Relaxed structures from a DFT study of a Ga vacancy near the interface of Al2O3 on GaN(0001)

They can include metastable forms and reference structures, such as a clean host or a free molecule. Learned potentials proposed many of the starting structures, and made any amorphous part.

A periodic cell (Al52Ga74H4N75O79, charge +1), relaxed in r2SCAN:
284
Lattice="11.4785 0 0 -0.4415 11.47 0 -0.3313 -0.3754 23.6772" pbc="T T T"
N 7.856 5.503 0.045
N 0.789 10.096 0.035
N 8.736 2.465 0.109
N 2.523 4.011 0.087
N 10.948 4.795 0.116
N 6.535 0.182 0.227
N 0.333 1.696 0.184
N 4.746 6.269 0.161
N 1.682 7.07 0.245
N 6.96 8.559 0.151
N 3.903 9.373 0.186
N 10.041 7.838 0.291
N 9.147 10.894 0.283
Ga 5.154 1.49 0.667
Ga 2.155 2.2 0.693
Ga 7.351 3.744 0.666
Ga 4.307 4.478 0.744
Ga 2.54 10.634 0.732
Ga 8.296 0.741 0.84
Ga 10.471 3.019 0.754
Ga 1.218 5.252 0.787
Ga 9.573 6.011 0.792
Ga 6.549 6.757 0.762
Ga 3.481 7.58 0.802
Ga 0.339 8.366 0.819
Ga 5.667 9.837 0.812
Ga 10.961 11.346 0.782
Ga 8.681 9.089 0.876
N 5.188 1.456 2.665
N 2.114 2.215 2.668
N 10.503 2.985 2.712
N 7.398 3.742 2.676
N 4.31 4.503 2.713
N 1.23 5.277 2.735
N 9.614 6.027 2.748
N 6.532 6.8 2.728
N 3.441 7.574 2.746
N 2.543 10.636 2.703
N 10.955 11.39 2.731
N 8.288 0.708 2.772
N 0.358 8.343 2.76
N 8.725 9.103 2.803
N 5.654 9.87 2.755
Ga 3.434 0.951 3.33
Ga 0.356 1.713 3.344
Ga 5.643 3.229 3.327
Ga 2.55 3.989 3.348
Ga 7.843 5.513 3.348
Ga 4.766 6.286 3.347
Ga 6.51 0.2 3.359
Ga 8.731 2.499 3.361
Ga 10.945 4.761 3.371
Ga 1.677 7.057 3.376
Ga 10.063 7.816 3.372
Ga 6.959 8.582 3.392
Ga 3.874 9.371 3.351
Ga 0.798 10.126 3.384
Ga 9.181 10.9 3.379
N 6.523 0.2 5.313
N 3.431 0.959 5.294
N 0.355 1.716 5.306
N 8.747 2.488 5.322
N 5.649 3.244 5.294
N 2.547 4.001 5.312
N 10.95 4.763 5.327
N 7.854 5.533 5.306
N 4.767 6.306 5.306
N 1.672 7.058 5.33
N 10.069 7.823 5.328
N 6.972 8.603 5.339
N 3.879 9.373 5.304
N 0.792 10.125 5.334
N 9.187 10.902 5.328
Ga 5.191 1.468 5.943
Ga 7.413 3.756 5.946
Ga 4.317 4.519 5.925
Ga 9.619 6.037 5.945
Ga 6.536 6.813 5.943
Ga 3.441 7.589 5.933
Ga 8.752 9.114 5.949
Ga 5.641 9.888 5.949
Ga 2.56 10.65 5.946
Ga 11.392 -0.059 5.964
Ga 8.294 0.701 5.953
Ga 2.109 2.223 5.968
Ga 10.515 2.981 5.973
Ga 1.228 5.276 5.973
Ga 0.352 8.339 5.96
N -0.073 -0.062 7.914
N 8.305 0.69 7.908
N 5.187 1.475 7.892
N 2.107 2.226 7.933
N 10.529 2.972 7.936
N 7.427 3.762 7.896
N 4.318 4.537 7.872
N 1.222 5.277 7.939
N 9.622 6.031 7.893
N 6.556 6.834 7.891
N 3.446 7.602 7.878
N 0.362 8.336 7.926
N 8.778 9.118 7.897
N 5.648 9.902 7.899
N 2.566 10.656 7.89
Ga 6.524 0.224 8.549
Ga 8.749 2.473 8.539
Ga 5.646 3.261 8.501
Ga 4.779 6.326 8.489
Ga 7 8.637 8.508
Ga 3.88 9.384 8.535
Ga 3.433 0.958 8.582
Ga 0.361 1.692 8.63
Ga 2.574 4.007 8.556
Ga 10.918 4.767 8.581
Ga 7.861 5.549 8.555
Ga 1.697 7.073 8.567
Ga 10.075 7.806 8.559
Ga 0.81 10.124 8.555
Ga 9.208 10.901 8.568
N 5.645 3.292 10.421
N 4.806 6.351 10.411
N 9.87 7.71 10.446
N 7.004 8.698 10.436
N 0.883 10.301 10.436
N 6.501 0.276 10.494
N 3.416 0.977 10.536
N 8.746 2.476 10.474
N 2.6 4.011 10.519
N 7.823 5.555 10.513
N 1.842 6.956 10.469
N 3.878 9.407 10.479
N 9.232 10.912 10.516
N 0.355 1.674 10.622
N 10.882 4.764 10.556
Ga 7.404 3.741 11.065
Ga 4.383 4.589 11.084
Ga 1.203 5.28 11.059
Ga 6.54 6.906 11.088
Ga 3.487 7.636 11.126
Ga 8.805 9.146 11.124
Ga 5.654 9.955 11.069
Ga 8.293 0.696 11.176
Ga 5.175 1.556 11.174
Ga 2.123 2.246 11.242
Ga 10.472 2.954 11.162
Ga 2.568 10.642 11.235
Ga 9.567 6.033 11.332
Ga -0.503 11.283 11.308
H 8.32 0.62 12.706
O 6.645 7.406 12.84
O 4.831 1.966 12.926
O 7.325 3.393 12.879
O 4.781 4.793 12.913
O 1.077 5.061 12.87
O 3.916 7.501 12.898
O 9.117 8.982 12.928
O 5.373 9.982 12.878
O 1.832 2.497 13.077
O 10.377 3.019 13.079
O 9.041 6.109 13.143
O -0.19 10.767 13.076
O 2.601 10.892 13.094
O 0.2 7.862 13.551
Al 8.204 7.692 13.706
Al 5.609 3.33 13.757
Al 0.469 3.627 13.834
Al 5.339 8.36 13.828
Al 8.717 2.898 13.902
Al 4.028 6.06 13.946
Al 4.202 10.854 13.932
Al 0.829 6.375 14.045
Al 10.665 9.254 14.019
Al 1.605 -0.219 14.321
Al 2.809 2.477 14.587
O 8.641 1.315 14.741
O 2.452 6.153 14.805
O -0.323 5.173 14.854
O 6.969 8.622 14.874
O 5.506 0.468 15.003
O 4.122 3.642 15.005
Al 9.3 5.708 14.953
O 4.26 9.399 14.969
O 0.372 0.883 15.118
O 5.11 6.856 15.054
O 3 0.819 15.243
O 6.639 2.959 15.231
O 8.958 3.985 15.219
O 9.484 7.557 15.155
O 9.478 10.225 15.211
O 0.771 9.812 15.304
Al 10.129 0.492 15.372
O 1.34 3.2 15.413
Al 7.01 1.153 15.586
O 7.491 5.892 15.716
Al 7.99 9.623 15.953
Al 6.507 7.311 16.15
Al 7.441 4.184 16.333
Al 4.477 0.842 16.498
Al 2.406 6.472 16.546
O 7.266 11.088 16.545
Al 0.597 1.964 16.646
Al -0.183 5.005 16.647
Al 4.343 3.972 16.746
Al 4.047 9.14 16.658
O 10.314 1.371 16.88
O 0.745 6.403 16.939
O 2.551 8.209 16.853
Al 0.984 9.17 16.903
O 9.72 5.791 17
Al 9.589 7.579 17.039
O 7.947 8.284 17.134
O 6.132 1.415 17.201
O 3.807 2.375 17.281
O 5.913 4.494 17.406
O 5.299 8.034 17.355
O 10.778 8.86 17.424
O 3.947 10.745 17.447
O -0.084 3.502 17.544
O 3.244 5.216 17.456
O 8.488 3.785 17.808
Al 9.568 2.437 18.044
Al 7.144 0.353 18.071
O 1.504 1.389 18.119
O 1.559 9.867 18.502
Al 9.049 5.332 18.715
O 8.477 1.174 18.777
Al 3.277 2.318 18.962
O 9.69 7.214 19.021
Al 5.058 7.67 19.072
Al 10.264 9.285 19.104
Al 1.516 -0.016 19.221
Al 5.878 4.63 19.222
O 5.893 10.775 19.234
Al 4.075 10.65 19.348
O -0.639 11.004 19.307
Al 0.29 3.445 19.416
O 2.111 3.669 19.359
Al 2.914 5.313 19.386
O 3.736 8.808 19.438
O 8.677 10.108 19.365
O 10.552 2.168 19.539
O 10.689 4.938 19.499
O 4.639 6.008 19.465
O 1.667 6.639 19.478
O 3.386 0.609 19.608
Al 9.847 0.476 19.685
O 4.785 3.266 19.685
O 7.523 5.203 19.721
Al 1.932 8.443 19.658
Al -0.2 6.66 19.819
O 6.488 8.08 19.943
Al 7.102 9.673 19.854
O 0.104 8.501 20.085
O 1.565 -0.269 21.147
O 0.526 3.601 21.334
O 3.028 5.13 21.314
O 3.972 10.628 21.327
O 9.308 0.621 21.421
O 6.713 2.075 21.36
Al 5.222 2.935 21.549
O 5.798 4.762 21.541
O 2.027 8.656 21.48
O 3.396 2.285 21.572
O 8.948 3.855 21.588
Al 7.593 5.13 21.646
O 10.787 6.325 21.57
O 7.225 9.755 21.631
Al 3.159 0.459 21.669
O 8.014 6.918 21.735
O 4.822 7.646 21.755
O 10.018 9.264 21.752
Al 0.461 9.595 21.756
Al 8.338 2.128 21.888
Al 2.225 3.637 21.872
Al 10.597 4.523 21.896
Al 6.623 8.067 21.881
Al 4.47 5.897 21.964
Al 3.658 9.009 22.001
Al 9.624 7.528 22.137
Al 8.748 10.472 22.138
H -0.018 1.303 22.839
H 6.236 -0.217 22.882
H 1.345 6.723 22.902
N 3.089 0.516 23.655
N 5.256 2.87 23.66

A periodic cell (Al52Ga74H4N75O79, charge +4, net moment 1 μB), relaxed in r2SCAN:
284
Lattice="11.4785 0 0 -0.4415 11.47 0 -0.3313 -0.3754 23.6772" pbc="T T T"
N 8.736 2.467 0.112
N 2.527 4.012 0.082
N 10.947 4.795 0.138
N 7.858 5.503 0.052
N 0.795 10.093 0.058
N 6.538 0.182 0.227
N 0.334 1.695 0.192
N 4.749 6.268 0.167
N 6.963 8.56 0.162
N 3.904 9.372 0.196
N 1.679 7.072 0.265
N 10.045 7.839 0.317
N 9.153 10.895 0.307
Ga 5.16 1.493 0.657
Ga 2.158 2.203 0.68
Ga 7.351 3.742 0.66
Ga 4.312 4.474 0.737
Ga 2.547 10.636 0.733
Ga 8.293 0.747 0.834
Ga 10.469 3.015 0.752
Ga 1.225 5.247 0.782
Ga 9.57 6.01 0.799
Ga 6.551 6.756 0.758
Ga 3.486 7.577 0.796
Ga 0.341 8.367 0.837
Ga 5.671 9.841 0.806
Ga 10.967 11.348 0.788
Ga 8.679 9.09 0.882
N 5.186 1.458 2.663
N 2.109 2.217 2.665
N 10.495 2.984 2.718
N 7.393 3.741 2.678
N 4.307 4.501 2.714
N 1.227 5.268 2.737
N 6.527 6.799 2.731
N 3.444 7.572 2.747
N 2.541 10.638 2.721
N 8.278 0.715 2.775
N 9.608 6.027 2.772
N 0.352 8.344 2.805
N 8.718 9.103 2.827
N 5.65 9.875 2.757
N 10.953 11.393 2.753
Ga 6.502 0.204 3.345
Ga 3.435 0.964 3.304
Ga 0.354 1.727 3.325
Ga 5.639 3.23 3.313
Ga 2.552 3.986 3.333
Ga 7.826 5.507 3.332
Ga 4.765 6.278 3.332
Ga 1.69 7.038 3.345
Ga 3.877 9.365 3.326
Ga 9.164 10.912 3.347
Ga 8.722 2.504 3.351
Ga 10.945 4.755 3.35
Ga 10.045 7.812 3.358
Ga 6.939 8.577 3.373
Ga 0.798 10.139 3.371
N 6.508 0.202 5.319
N 3.425 0.975 5.287
N 0.345 1.733 5.309
N 8.736 2.495 5.335
N 5.64 3.246 5.296
N 2.542 3.993 5.312
N 10.945 4.757 5.329
N 7.832 5.528 5.308
N 4.768 6.299 5.306
N 1.691 7.028 5.316
N 6.946 8.6 5.342
N 3.876 9.364 5.3
N 9.16 10.919 5.322
N 10.045 7.822 5.391
N 0.784 10.139 5.393
Ga 0.383 8.299 5.824
Ga 11.343 -0.017 5.895
Ga 8.266 0.717 5.939
Ga 5.185 1.478 5.923
Ga 7.394 3.754 5.936
Ga 4.31 4.516 5.906
Ga 1.228 5.251 5.95
Ga 9.591 5.985 5.884
Ga 6.525 6.806 5.934
Ga 3.456 7.575 5.906
Ga 8.697 9.15 5.879
Ga 5.63 9.893 5.931
Ga 2.605 10.67 5.873
Ga 2.103 2.225 5.953
Ga 10.5 2.985 5.964
N -0.112 -0.045 7.925
N 8.285 0.694 7.919
N 5.162 1.477 7.889
N 2.084 2.217 7.941
N 7.41 3.775 7.909
N 4.297 4.538 7.868
N 1.205 5.261 7.939
N 9.604 6.027 7.912
N 6.552 6.837 7.906
N 3.442 7.593 7.869
N 0.378 8.311 7.894
N 8.738 9.15 7.911
N 5.622 9.903 7.903
N 2.568 10.662 7.887
N 10.512 2.983 7.958
Ga 0.791 10.139 8.045
Ga 10.047 7.829 8.053
Ga 6.493 0.23 8.521
Ga 8.724 2.484 8.52
Ga 5.62 3.266 8.475
Ga 2.567 3.997 8.546
Ga 4.773 6.314 8.479
Ga 1.715 7.032 8.495
Ga 6.954 8.637 8.491
Ga 3.862 9.365 8.5
Ga 3.418 0.97 8.56
Ga 0.346 1.711 8.618
Ga 10.914 4.775 8.574
Ga 7.838 5.552 8.559
Ga 9.175 10.923 8.567
N 5.607 3.289 10.405
N 4.807 6.34 10.411
N 1.902 6.858 10.439
N 6.959 8.702 10.442
N 6.447 0.276 10.482
N 3.359 0.942 10.533
N 8.725 2.494 10.472
N 2.587 3.981 10.521
N 7.846 5.577 10.546
N 3.809 9.381 10.46
N 9.216 10.936 10.54
N 0.332 1.664 10.644
N 10.864 4.796 10.582
N 0.595 9.35 10.861
Ga 7.341 3.728 11.046
N -0.027 8.448 10.953
Ga 4.365 4.583 11.094
Ga 1.215 5.206 11.103
Ga 6.516 6.884 11.112
Ga 3.535 7.599 11.142
Ga 5.595 9.961 11.066
Ga 8.185 0.774 11.175
Ga 5.145 1.579 11.163
Ga 10.449 2.955 11.17
Ga 2.12 2.244 11.269
Ga 8.472 9.402 11.302
Ga 2.834 10.72 11.342
Ga 11.157 0.101 11.547
Ga 9.459 5.657 11.546
H 8.306 0.523 12.691
O 6.639 7.426 12.839
O 9.171 8.79 12.812
O 4.792 1.933 12.922
O 7.309 3.363 12.851
O 4.788 4.779 12.919
O 1.084 5.004 12.897
O 3.922 7.517 12.912
O 5.297 10.022 12.871
O -0.174 10.736 13.017
O 1.817 2.426 13.084
O 10.351 3.019 13.076
O 2.565 10.807 13.118
O 9.004 6.024 13.243
O 0.222 7.771 13.466
Al 5.594 3.292 13.774
Al 8.172 7.628 13.755
Al 0.473 3.584 13.881
Al 4.065 6.066 13.95
Al 5.325 8.396 13.86
Al 8.661 2.906 13.956
Al 4.16 10.914 14.031
Al 0.864 6.329 14.083
Al 10.681 9.061 14.171
Al 1.143 11.186 14.365
Al 2.838 2.398 14.581
O 8.66 1.285 14.703
O 2.499 6.119 14.8
O -0.284 5.124 14.89
O 6.991 8.638 14.858
O 5.555 0.498 15.034
O 4.154 3.562 15.009
O 4.288 9.43 15.009
O 0.382 0.817 15.138
Al 9.351 5.697 15.063
O 5.136 6.876 15.053
O 9.566 7.606 15.126
O 9.456 10.212 15.13
O 3.068 0.704 15.183
O 6.713 2.956 15.195
O 8.979 3.981 15.254
O 0.711 9.698 15.273
Al 10.129 0.476 15.395
O 1.385 3.121 15.406
Al 7.062 1.153 15.617
O 7.529 5.926 15.699
Al 7.999 9.633 15.961
Al 6.517 7.322 16.176
Al 7.448 4.198 16.346
Al 2.454 6.496 16.535
Al 4.546 0.847 16.554
O 7.322 11.108 16.57
Al 0.61 1.967 16.674
Al -0.126 5.056 16.701
Al 4.081 9.163 16.708
Al 4.332 3.955 16.755
O 0.754 6.529 16.817
O 2.597 8.225 16.834
O 10.311 1.429 16.854
Al 0.982 9.093 16.911
O 9.75 5.819 16.973
Al 9.599 7.6 17.109
O 7.955 8.276 17.11
O 6.191 1.445 17.221
O 3.816 2.35 17.286
O 5.915 4.5 17.381
O 3.221 5.199 17.438
O 5.324 8.038 17.371
O 10.753 8.906 17.433
O -0.005 3.535 17.542
O 3.995 10.763 17.481
O 8.508 3.818 17.812
Al 7.178 0.366 18.11
O 1.522 1.365 18.104
Al 9.57 2.458 18.061
O 1.553 9.843 18.483
Al 9.055 5.345 18.74
O 8.506 1.197 18.797
Al 3.302 2.314 18.989
O 9.687 7.206 19.006
Al 5.073 7.675 19.097
Al 10.288 9.337 19.127
Al 1.545 -0.027 19.217
Al 5.885 4.635 19.224
O 5.92 10.789 19.26
O -0.619 11.035 19.319
Al 0.312 3.469 19.429
O 2.132 3.665 19.371
Al 2.921 5.316 19.398
O 4.642 6.007 19.438
O 1.662 6.642 19.439
O 3.746 8.816 19.434
O 8.691 10.126 19.365
Al 4.108 10.656 19.394
O 10.578 2.194 19.529
O 10.717 4.965 19.455
O 3.396 0.599 19.614
Al 9.875 0.507 19.713
O 4.802 3.264 19.672
O 7.525 5.215 19.721
Al 1.941 8.444 19.666
Al -0.199 6.671 19.841
Al 7.125 9.683 19.882
O 6.509 8.09 19.952
O 0.105 8.503 20.087
O 1.584 -0.286 21.151
O 0.53 3.63 21.334
O 3.032 5.145 21.311
O 3.984 10.624 21.34
O 9.332 0.632 21.439
O 6.725 2.076 21.352
O 5.801 4.765 21.536
O 2.034 8.641 21.486
O 3.404 2.287 21.562
Al 5.236 2.933 21.555
O 8.958 3.863 21.587
O 10.78 6.322 21.576
Al 3.166 0.459 21.679
Al 7.598 5.134 21.654
O 8.024 6.92 21.747
O 7.247 9.758 21.652
O 4.831 7.645 21.751
O 10.033 9.267 21.768
Al 0.474 9.593 21.775
Al 8.344 2.134 21.893
Al 2.234 3.644 21.866
Al 10.6 4.524 21.93
Al 6.634 8.07 21.892
Al 4.476 5.898 21.975
Al 3.663 9.003 22.012
Al 9.628 7.532 22.159
Al 8.766 10.48 22.158
H -0.025 1.295 22.847
H 6.242 -0.219 22.881
H 1.336 6.733 22.921
N 3.092 0.517 23.66
N 5.259 2.871 23.656

A periodic cell (Al52Ga74H4N75O79, charge +3), relaxed in r2SCAN:
284
Lattice="11.4785 0 0 -0.4415 11.47 0 -0.3313 -0.3754 23.6772" pbc="T T T"
N 7.882 5.496 0.046
N 0.816 10.094 0.049
N 8.762 2.457 0.103
N 2.539 4.009 0.097
N 6.559 0.179 0.244
N 0.354 1.699 0.197
N 10.971 4.792 0.154
N 4.769 6.265 0.176
N 6.987 8.557 0.165
N 3.933 9.368 0.224
N 1.703 7.072 0.268
N 10.067 7.838 0.285
N 9.178 10.904 0.265
Ga 5.18 1.488 0.689
Ga 2.174 2.198 0.716
Ga 7.374 3.739 0.676
Ga 8.319 0.737 0.849
Ga 10.488 3.012 0.78
Ga 4.329 4.475 0.759
Ga 1.245 5.256 0.817
Ga 9.591 6.02 0.815
Ga 6.574 6.756 0.78
Ga 3.502 7.576 0.833
Ga 0.357 8.368 0.842
Ga 5.697 9.837 0.845
Ga 2.565 10.632 0.759
Ga 10.985 11.349 0.794
Ga 8.711 9.097 0.88
N 5.194 1.471 2.68
N 2.118 2.23 2.687
N 10.504 2.999 2.733
N 7.402 3.755 2.681
N 4.315 4.518 2.722
N 6.537 6.816 2.743
N 2.55 10.653 2.724
N 10.959 11.408 2.744
N 8.294 0.722 2.782
N 1.236 5.294 2.757
N 9.616 6.051 2.773
N 3.447 7.591 2.772
N 0.36 8.363 2.787
N 8.733 9.123 2.818
N 5.659 9.885 2.782
Ga 3.438 0.968 3.349
Ga 5.645 3.246 3.338
Ga 6.516 0.216 3.375
Ga 0.358 1.73 3.361
Ga 8.728 2.513 3.374
Ga 2.556 4.007 3.362
Ga 10.949 4.779 3.377
Ga 7.84 5.527 3.358
Ga 4.77 6.301 3.364
Ga 1.683 7.075 3.393
Ga 10.066 7.84 3.397
Ga 6.961 8.597 3.405
Ga 3.877 9.389 3.376
Ga 0.803 10.153 3.398
Ga 9.185 10.923 3.39
N 6.512 0.229 5.338
N 3.418 0.988 5.319
N 0.339 1.746 5.332
N 8.727 2.518 5.345
N 5.634 3.275 5.308
N 2.534 4.036 5.326
N 10.937 4.795 5.339
N 7.835 5.564 5.325
N 4.759 6.34 5.325
N 1.665 7.092 5.349
N 3.859 9.411 5.339
N 10.062 7.866 5.39
N 6.953 8.636 5.365
N 0.782 10.174 5.357
N 9.175 10.942 5.355
Ga 5.178 1.501 5.947
Ga 4.304 4.554 5.928
Ga 9.599 6.05 5.923
Ga 8.716 9.168 5.937
Ga 11.378 -0.024 5.985
Ga 8.274 0.734 5.971
Ga 2.099 2.26 5.971
Ga 10.496 3.016 5.97
Ga 7.39 3.786 5.953
Ga 1.217 5.311 5.979
Ga 6.52 6.844 5.961
Ga 3.434 7.619 5.951
Ga 0.38 8.391 5.957
Ga 5.619 9.922 5.969
Ga 2.544 10.688 5.978
N 5.153 1.519 7.905
N 2.077 2.278 7.943
N 10.484 3.037 7.947
N 7.387 3.813 7.921
N 4.288 4.588 7.88
N 1.182 5.335 7.948
N 9.59 6.087 7.922
N 6.532 6.885 7.928
N 3.416 7.647 7.898
N 8.735 9.182 7.946
N 5.609 9.944 7.941
N -0.112 -0.011 7.968
N 8.268 0.727 7.952
N 0.365 8.427 7.964
N 2.515 10.704 7.956
Ga 10.065 7.879 8.24
Ga 8.708 2.525 8.527
Ga 5.595 3.305 8.497
Ga 2.54 4.07 8.542
Ga 4.74 6.374 8.501
Ga 6.953 8.685 8.525
Ga 6.472 0.272 8.562
Ga 3.402 1.017 8.582
Ga 0.326 1.768 8.598
Ga 10.897 4.824 8.572
Ga 7.825 5.594 8.556
Ga 1.681 7.115 8.607
Ga 3.833 9.418 8.551
Ga 0.769 10.216 8.601
Ga 9.176 10.961 8.6
N 5.566 3.326 10.435
N 4.764 6.411 10.427
N 6.421 0.324 10.533
N 8.693 2.538 10.48
N 2.556 4.073 10.504
N 7.801 5.603 10.545
N 1.725 7.059 10.506
N 10.367 7.928 10.53
N 6.965 8.753 10.486
N 3.783 9.447 10.52
N 3.361 1.026 10.553
N 0.303 1.783 10.592
N 10.841 4.831 10.578
O 0.784 10.468 10.581
N 9.217 10.982 10.601
Ga 7.303 3.76 11.037
Ga 1.209 5.353 11.048
Ga 10.433 2.998 11.137
Ga 4.323 4.652 11.067
Ga 6.473 6.929 11.072
Ga 3.401 7.641 11.135
Ga 5.549 9.998 11.076
Ga 8.194 0.798 11.167
Ga 5.075 1.616 11.196
Ga 2.084 2.337 11.168
N -0.205 8.166 11.152
Ga 2.545 10.734 11.21
Ga 8.521 9.408 11.332
Ga -0.131 0.077 11.375
Ga 9.426 5.686 11.497
H 8.244 0.622 12.693
O 6.601 7.369 12.834
O 7.246 3.391 12.861
O 4.713 4.792 12.921
O 1.001 5.11 12.862
O 3.883 7.53 12.926
O 9.124 8.851 12.945
O 5.394 9.993 12.924
O 4.647 2.006 12.99
O 1.751 2.548 12.987
O 10.307 3.03 13.072
O 9.007 6.047 13.237
O 2.565 10.865 13.159
O -0.011 0.043 13.434
Al 8.118 7.594 13.72
O 0.246 7.879 13.73
Al 5.548 3.348 13.767
Al 0.425 3.666 13.792
Al 5.321 8.317 13.85
Al 8.625 2.879 13.897
Al 3.995 6.069 13.942
Al 4.206 10.786 13.977
Al 0.838 6.35 14.105
Al 1.172 11.161 14.271
Al 2.834 2.488 14.398
Al 10.522 8.896 14.441
O 8.598 1.243 14.691
O 2.452 6.109 14.832
Al 10.179 0.381 14.864
O -0.352 5.167 14.888
O 6.97 8.515 14.88
O 4.126 3.589 15.037
O 4.297 9.379 15.027
O 5.23 0.555 15.098
Al 9.294 5.653 15.063
O 5.103 6.805 15.062
O 6.651 2.886 15.182
O 8.952 3.921 15.223
O 9.501 7.54 15.216
O 9.396 10.163 15.199
O 2.314 0.966 15.319
O 1.37 3.249 15.295
O 0.594 9.906 15.357
Al 6.94 1.088 15.531
O 7.501 5.823 15.74
Al 7.933 9.543 15.971
O 10.866 1.312 16.219
Al 6.483 7.224 16.182
Al 7.455 4.07 16.353
O 7.017 10.942 16.374
Al 1.056 1.98 16.581
Al 2.419 6.467 16.567
Al -0.149 4.972 16.675
Al 4.065 9.119 16.725
Al 4.641 0.858 16.775
Al 4.347 3.951 16.767
O 2.53 8.228 16.79
Al 0.977 9.186 16.941
O 9.709 5.729 17.043
O 0.755 6.379 16.956
O 6.274 1.423 17.247
Al 9.568 7.524 17.223
O 7.924 8.223 17.16
O 3.825 2.338 17.335
O 5.95 4.408 17.417
O 5.292 7.971 17.37
O 10.776 8.844 17.412
O 0.011 3.401 17.453
O 3.264 5.2 17.454
O 4.014 10.727 17.519
Al 9.913 2.269 17.651
O 8.625 3.543 17.718
Al 7.291 0.242 17.977
O 8.861 0.9 18.218
O 1.607 1.377 18.192
O 1.606 9.844 18.5
Al 9.086 5.016 18.693
Al 3.318 2.301 19.076
O 9.768 7.288 19.059
Al 5.093 7.637 19.106
Al 10.315 9.234 19.156
O 6.011 10.794 19.232
Al 1.585 -0.057 19.262
O 2.133 3.668 19.347
Al 5.905 4.591 19.257
O -0.569 10.957 19.295
O 10.609 2.102 19.356
Al 0.326 3.397 19.417
O 10.767 4.911 19.389
Al 2.947 5.298 19.409
O 3.788 8.803 19.426
O 8.725 10.07 19.36
Al 4.184 10.632 19.444
O 4.676 5.973 19.45
O 1.72 6.632 19.469
Al 9.916 0.44 19.593
O 3.48 0.568 19.636
O 4.812 3.24 19.703
O 7.589 5.09 19.673
Al 1.988 8.43 19.692
Al -0.159 6.635 19.814
O 6.53 8.056 19.946
Al 7.165 9.636 19.877
O 0.185 8.485 20.117
O 1.626 -0.296 21.154
O 9.302 0.621 21.311
O 6.761 2.087 21.318
O 0.531 3.565 21.321
O 3.062 5.107 21.32
O 4.048 10.602 21.364
O 3.396 2.269 21.539
O 5.84 4.763 21.512
O 10.803 6.274 21.544
O 2.094 8.645 21.505
Al 5.262 2.923 21.583
O 9.005 3.838 21.576
O 7.27 9.733 21.64
Al 3.205 0.438 21.709
Al 7.639 5.108 21.671
O 8.045 6.892 21.72
O 10.055 9.252 21.73
O 4.857 7.627 21.751
Al 0.511 9.572 21.782
Al 8.371 2.119 21.892
Al 2.237 3.625 21.895
Al 6.661 8.049 21.909
Al 10.635 4.497 21.964
Al 4.499 5.881 21.991
Al 9.657 7.508 22.128
Al 3.709 8.989 22.059
Al 8.791 10.479 22.116
H 6.256 -0.232 22.9
H 0.01 1.312 22.853
H 1.373 6.726 22.925
N 5.276 2.866 23.646
N 3.115 0.515 23.669
